Relaxed structures: P63mc ZnS(10-10) [4H polytype] on R-3m RbHoSe2(0001)

2 cells of ZnS(10-10) on 6 of RbHoSe2(0001), with [1-210] along [1-100]; the film is strained by +0.8% and −4.7% in the plane and +1.8% along its normal. The learned potential PET-MAD placed the film on the substrate, for up to three pairs of terminations. DFT then relaxed up to 6 Å on each side of the interface, with the rest of the substrate held and the rest of the film rigid, and the same atoms of each slab alone.

The interface (18 Ho, 18 Rb, 48 S, 36 Se and 48 Zn atoms), relaxed in r2SCAN+rVV10:
168
Lattice="-6.2643 -3.6167 0 6.2643 -10.85 0 0 0 60.48" pbc="T T F"
Rb 2.071 -10.864 7.748
Rb -0.017 -7.248 7.748
Rb -2.105 -3.631 7.748
Se -0.012 -12.063 9.87
Se -2.1 -8.447 9.87
Se 2.098 -8.434 9.865
Se -4.188 -4.83 9.87
Se 0.01 -4.817 9.865
Se -2.079 -1.201 9.865
Ho -0.02 -9.656 11.439
Ho 4.189 -9.64 11.43
Ho -2.108 -6.039 11.439
Ho 2.1 -6.023 11.43
Ho -4.196 -2.423 11.439
Ho 0.012 -2.407 11.43
Se 2.088 -10.85 13.013
Se 0 -7.233 13.013
Se 4.176 -7.233 13.013
Se -2.088 -3.617 13.013
Se 2.088 -3.617 13.013
Se 0 0 13.013
Rb 0 -12.056 15.411
Rb -2.088 -8.439 15.411
Rb 2.088 -8.439 15.411
Rb -4.176 -4.822 15.411
Rb 0 -4.822 15.411
Rb -2.088 -1.206 15.411
Se 0 -9.645 17.808
Se 4.176 -9.645 17.808
Se -2.088 -6.028 17.808
Se 2.088 -6.028 17.808
Se -4.176 -2.411 17.808
Se 0 -2.411 17.808
Ho 2.088 -10.85 19.36
Ho 0 -7.233 19.36
Ho 4.176 -7.233 19.36
Ho -2.088 -3.617 19.36
Ho 2.088 -3.617 19.36
Ho 0 0 19.36
Se 0 -12.056 20.912
Se -2.088 -8.439 20.912
Se 2.088 -8.439 20.912
Se -4.176 -4.822 20.912
Se 0 -4.822 20.912
Se -2.088 -1.206 20.912
Rb 0 -9.645 23.309
Rb 4.176 -9.645 23.309
Rb -2.088 -6.028 23.309
Rb 2.088 -6.028 23.309
Rb -4.176 -2.411 23.309
Rb 0 -2.411 23.309
Se 0.002 -14.451 25.709
Se -2.083 -10.852 25.701
Se 2.081 -10.851 25.716
Se -4.175 -7.221 25.691
Se -0.008 -7.239 25.7
Se -2.097 -3.603 25.708
Ho 0.022 -4.813 27.249
Ho -0.021 -12.052 27.275
Ho 4.194 -12.036 27.267
Ho -2.116 -8.453 27.26
Ho 2.095 -8.416 27.264
Ho -4.192 -4.826 27.258
Se 2.073 -13.252 28.821
Se -0.018 -9.633 28.8
Se 4.184 -9.631 28.818
Se -2.095 -6.042 28.755
Se 2.087 -6.017 28.796
Se 0.023 -2.389 28.808
Rb -2.042 -3.677 30.829
Rb 2.056 -10.79 30.92
Rb -0.031 -7.196 30.992
S -2.659 -6.06 33.292
S 0.459 -4.279 33.266
Zn -3.701 -4.325 34.046
Zn -0.504 -2.475 33.959
Zn -3.804 -7.725 34.392
S -2.665 -9.68 34.455
S 0.442 -7.828 34.483
Zn -0.7 -5.85 34.51
S -5.866 -4.14 34.642
S -2.705 -2.348 34.583
Zn -0.709 -13.072 35.052
Zn 2.459 -11.32 35.136
Zn -0.897 -9.142 35.716
Zn 2.25 -7.328 35.715
S 0.355 -11.286 35.846
S 3.478 -9.48 35.849
S -4.281 -6.884 36.701
S -1.153 -5.062 36.747
Zn -5.419 -4.914 36.894
Zn -2.288 -3.09 36.878
Zn 0.78 -12.042 38.023
Zn 3.915 -10.229 38.023
S -1.184 -8.623 37.976
S 1.949 -6.816 37.975
Zn -2.358 -6.625 37.954
Zn 0.802 -4.803 37.957
S -4.314 -3.201 37.975
S -1.186 -1.393 37.978
Zn -2.35 -10.219 39.136
Zn 0.783 -8.411 39.136
S -1.194 -12.235 39.157
S 1.938 -10.427 39.157
S -2.756 -5.905 40.147
S 0.376 -4.097 40.147
Zn -3.916 -3.892 40.169
Zn -0.784 -2.084 40.169
Zn -0.788 -12.942 41.33
Zn 2.344 -11.133 41.33
S -2.755 -9.516 41.312
S 0.377 -7.708 41.312
Zn -3.917 -7.514 41.322
Zn -0.785 -5.706 41.322
S -5.889 -4.092 41.34
S -2.756 -2.284 41.34
S 0.372 -11.331 42.505
S 3.504 -9.523 42.505
Zn -0.784 -9.315 42.483
Zn 2.349 -7.507 42.483
S -4.322 -6.809 43.495
S -1.19 -5.001 43.495
Zn -5.482 -4.796 43.517
Zn -2.35 -2.988 43.517
Zn 0.778 -12.037 44.678
Zn 3.91 -10.229 44.678
S -1.189 -8.612 44.66
S 1.943 -6.804 44.66
Zn -2.351 -6.61 44.669
Zn 0.781 -4.802 44.669
S -4.322 -3.188 44.688
S -1.19 -1.379 44.688
Zn -2.35 -10.219 45.831
Zn 0.783 -8.411 45.831
S -1.194 -12.235 45.852
S 1.938 -10.427 45.852
S -2.756 -5.905 46.842
S 0.376 -4.097 46.842
Zn -3.916 -3.892 46.864
Zn -0.784 -2.084 46.864
Zn -0.788 -12.94 48.039
Zn 2.344 -11.131 48.039
S -2.746 -9.536 48.026
S 0.386 -7.728 48.026
Zn -3.905 -7.53 47.96
Zn -0.773 -5.722 47.96
S -5.886 -4.097 48.018
S -2.754 -2.289 48.018
Zn -0.717 -9.434 49.115
Zn 2.415 -7.626 49.115
S 0.414 -11.407 49.285
S 3.547 -9.598 49.285
S -4.347 -6.753 50.135
S -1.215 -4.945 50.135
Zn -5.613 -4.576 50.276
Zn -2.481 -2.768 50.276
Zn -2.235 -6.795 50.779
Zn 0.898 -4.987 50.779
S -1.161 -8.663 51.377
S 1.971 -6.854 51.377
S -4.253 -3.316 51.514
S -1.12 -1.508 51.514
Zn 0.873 -12.206 51.594
Zn 4.005 -10.397 51.594
Zn -2.111 -10.63 52
Zn 1.021 -8.821 52
S -1.115 -12.379 52.74
S 2.017 -10.571 52.74

The strained slab of P63mc ZnS(10-10) [4H polytype] alone (48 S and 48 Zn atoms), relaxed in r2SCAN+rVV10:
96
Lattice="-6.2643 -3.6167 0 6.2643 -10.85 0 0 0 33.6" pbc="T T F"
S -2.685 -6.03 7.038
S 0.447 -4.222 7.038
Zn -3.686 -4.289 7.803
Zn -0.554 -2.481 7.803
Zn -3.828 -7.667 8.184
Zn -0.696 -5.859 8.184
S -2.693 -9.63 8.273
S 0.439 -7.821 8.273
S -5.866 -4.132 8.426
S -2.734 -2.323 8.426
Zn -0.681 -13.114 9.004
Zn 2.451 -11.306 9.004
Zn -0.923 -9.078 9.518
Zn 2.209 -7.27 9.518
S 0.337 -11.26 9.65
S 3.469 -9.451 9.65
S -4.292 -6.862 10.508
S -1.16 -5.053 10.509
Zn -5.424 -4.9 10.696
Zn -2.292 -3.091 10.696
Zn -2.358 -6.593 11.747
Zn 0.774 -4.785 11.747
Zn 0.773 -12.022 11.827
Zn 3.906 -10.214 11.827
S -1.195 -8.6 11.784
S 1.937 -6.792 11.784
S -4.326 -3.185 11.779
S -1.193 -1.376 11.779
Zn -2.357 -10.202 12.935
Zn 0.775 -8.393 12.935
S -1.202 -12.218 12.956
S 1.93 -10.41 12.956
S -2.764 -5.888 13.946
S 0.368 -4.079 13.946
Zn -3.924 -3.875 13.968
Zn -0.791 -2.067 13.968
Zn -0.796 -12.924 15.13
Zn 2.336 -11.116 15.13
S -2.763 -9.499 15.112
S 0.369 -7.691 15.112
Zn -3.925 -7.497 15.121
Zn -0.793 -5.689 15.121
S -5.896 -4.075 15.139
S -2.764 -2.266 15.139
S 0.364 -11.314 16.304
S 3.496 -9.506 16.304
Zn -0.791 -9.298 16.283
Zn 2.341 -7.489 16.283
S -4.33 -6.792 17.294
S -1.198 -4.984 17.294
Zn -5.49 -4.779 17.316
Zn -2.357 -2.971 17.316
Zn 0.77 -12.02 18.477
Zn 3.902 -10.212 18.477
S -1.197 -8.595 18.459
S 1.935 -6.787 18.459
Zn -2.359 -6.593 18.469
Zn 0.773 -4.785 18.469
S -4.33 -3.171 18.487
S -1.198 -1.362 18.487
Zn -2.357 -10.202 19.631
Zn 0.775 -8.393 19.631
S -1.202 -12.218 19.652
S 1.93 -10.41 19.652
S -2.764 -5.888 20.642
S 0.368 -4.079 20.642
Zn -3.924 -3.875 20.664
Zn -0.791 -2.067 20.664
Zn -0.796 -12.923 21.839
Zn 2.337 -11.114 21.839
S -2.754 -9.519 21.825
S 0.378 -7.711 21.825
Zn -3.913 -7.513 21.759
Zn -0.781 -5.705 21.759
S -5.894 -4.08 21.818
S -2.762 -2.272 21.818
Zn -0.725 -9.417 22.914
Zn 2.407 -7.609 22.914
S 0.407 -11.389 23.084
S 3.539 -9.581 23.084
S -4.355 -6.736 23.935
S -1.222 -4.928 23.935
Zn -5.621 -4.559 24.076
Zn -2.489 -2.751 24.076
Zn -2.242 -6.778 24.578
Zn 0.89 -4.97 24.578
S -1.169 -8.645 25.176
S 1.964 -6.837 25.176
S -4.26 -3.299 25.313
S -1.128 -1.49 25.313
Zn 0.866 -12.188 25.394
Zn 3.998 -10.38 25.394
Zn -2.119 -10.612 25.799
Zn 1.013 -8.804 25.799
S -1.123 -12.362 26.539
S 2.009 -10.554 26.539
